Crystal record: Rh3PdGa2 (P-3m1)

This crystal was built from Rh3NiGa2 (P-3m1; itself a constructed crystal) by replacing Ni by Pd.

Method
Our DFT code relaxed the cell in r2SCAN, with our DFT code's soft PAW datasets, plane waves to 500 eV, Gaussian smearing of 0.1 eV. A copy was also relaxed with the hybrid HSE06 (our DFT code), PBEsol (our DFT code) and the machine-learned potential PET-OMat-S.

Computing times, on virtual CPUs of a shared AMD EPYC server
Method | k-points | One run
r2SCAN (our DFT code) | 10×10×7 | 44 s on 1 CPU
PBEsol (our DFT code) | 10×10×7 | 28 s on 1 CPU
MN15-L (VASP) | 10×10×7 | not given
r2SCAN (our DFT code, second run) | 10×10×7 | 22 s on 1 CPU
HSE06 (our DFT code) | 8×8×6 | 48 s on 4 CPUs
PET-OMat-S | n/a | under 1 s on 1 CPU
PBEsol+DMFT (w2dynamics) | 12×12×8 | not given
One run is the wall time to compute the 6-atom cell from scratch, at fixed geometry with those k-points, plus any analysis of its bands, orbitals and charges, which differs between methods. DMFT's k-points and times are for primitive cells, which can have fewer atoms, and one run covers its bands and all the iterations of its loop.

HSE06 tends to make a metal's bands too wide and its moments too large, so a GGA is often nearer to measurement. The density of states is a broadened average over interpolated bands, and can be 20% or more from the value at the Fermi level itself.

Properties
Formation energy (eV/atom): r2SCAN gives −0.490, HSE06 gives −0.642, PBEsol gives −0.475, PET-OMat-S gives −0.445
Volume per atom (Å³): r2SCAN gives 13.91, HSE06 gives 13.83, PBEsol gives 13.73, PET-OMat-S gives 14.36
Bulk modulus (GPa): PBEsol gives 220, PET-OMat-S gives 185
Density of states at E_F (states/eV per atom): r2SCAN gives 0.64, HSE06 gives 0.48, PBEsol gives 0.65
Shear modulus (GPa): PBEsol gives 61, PET-OMat-S gives 54
Debye temperature from elasticity (K): PBEsol gives 327, PET-OMat-S gives 311

It has no band gap in r2SCAN, and the states at the Fermi level are mainly Rh d. It has none in HSE06 either. Dynamical mean-field theory (PBEsol+DMFT in w2dynamics; U = 5.1 eV and J = 0.7 eV on Pd d; U = 4.5 eV and J = 0.67 eV on Rh d) describes the paramagnet at 600 K. Such results depend on U and J. The paramagnet is a Fermi liquid. It has a mass enhancement of 1.2 and no large unscreened d moment.

Stability
At 0 K, r2SCAN finds no imaginary vibration at the zone centre, though PET-OMat-S finds a vibration that is very soft or unstable.

Structure
The crystal is trigonal (P-3m1). Its primitive cell in extended XYZ format, in Å:
6
Lattice="0 2.1385 -3.704 0 2.1385 3.704 5.2692 0 0" pbc="T T T"
Pd 0 0 0
Ga 3.694 2.138 1.235
Ga 1.575 2.138 -1.235
Rh 2.635 0 0
Rh 1.085 2.138 1.235
Rh 4.184 2.138 -1.235